Relaxed structures: Pm-3m ThTe(110) on Fm-3m Cu(111)

4 cells of ThTe(110) on 15 of Cu(111), with [001] along [10-1]; the film is strained by +0.3% and −1.7% in the plane and +0.8% along its normal. The learned potential PET-MAD placed the film on the substrate, for up to three pairs of terminations. DFT then relaxed up to 6 Å on each side of the interface, with the rest of the substrate held and the rest of the film rigid, and the same atoms of each slab alone.

The strained slab of Pm-3m ThTe(110) alone (20 Te and 20 Th atoms), relaxed in r2SCAN+rVV10:
40
Lattice="-7.5718 0 0 3.7859 -10.929 0 0 0 25.6" pbc="T T F"
Te -3.479 -8.727 7.22
Te 0.307 -8.727 7.22
Te -3.479 -3.262 7.22
Te 0.307 -3.262 7.22
Th -5.371 -5.994 7.484
Th -1.586 -5.994 7.484
Th -5.371 -0.529 7.484
Th -1.586 -0.529 7.484
Th -1.585 -8.727 10.012
Th 2.2 -8.727 10.012
Th -5.371 -3.262 10.012
Th -1.585 -3.262 10.012
Te -3.478 -5.995 10.066
Te 0.308 -5.995 10.066
Te -7.264 -0.53 10.066
Te -3.478 -0.53 10.066
Te -3.476 -8.728 12.801
Te 0.31 -8.728 12.801
Th -5.369 -5.995 12.801
Th -1.583 -5.995 12.801
Te -3.476 -3.263 12.801
Te 0.31 -3.263 12.801
Th -5.369 -0.531 12.801
Th -1.583 -0.531 12.801
Te -3.482 -5.995 15.496
Te 0.304 -5.995 15.496
Te -7.268 -0.531 15.496
Te -3.482 -0.531 15.496
Th -1.589 -8.726 15.559
Th 2.197 -8.726 15.559
Th -5.375 -3.261 15.559
Th -1.589 -3.261 15.559
Th -5.382 -5.99 18.052
Th -1.596 -5.99 18.052
Th -5.382 -0.525 18.052
Th -1.596 -0.525 18.052
Te -3.487 -8.723 18.381
Te 0.299 -8.723 18.381
Te -3.487 -3.259 18.381
Te 0.299 -3.259 18.381
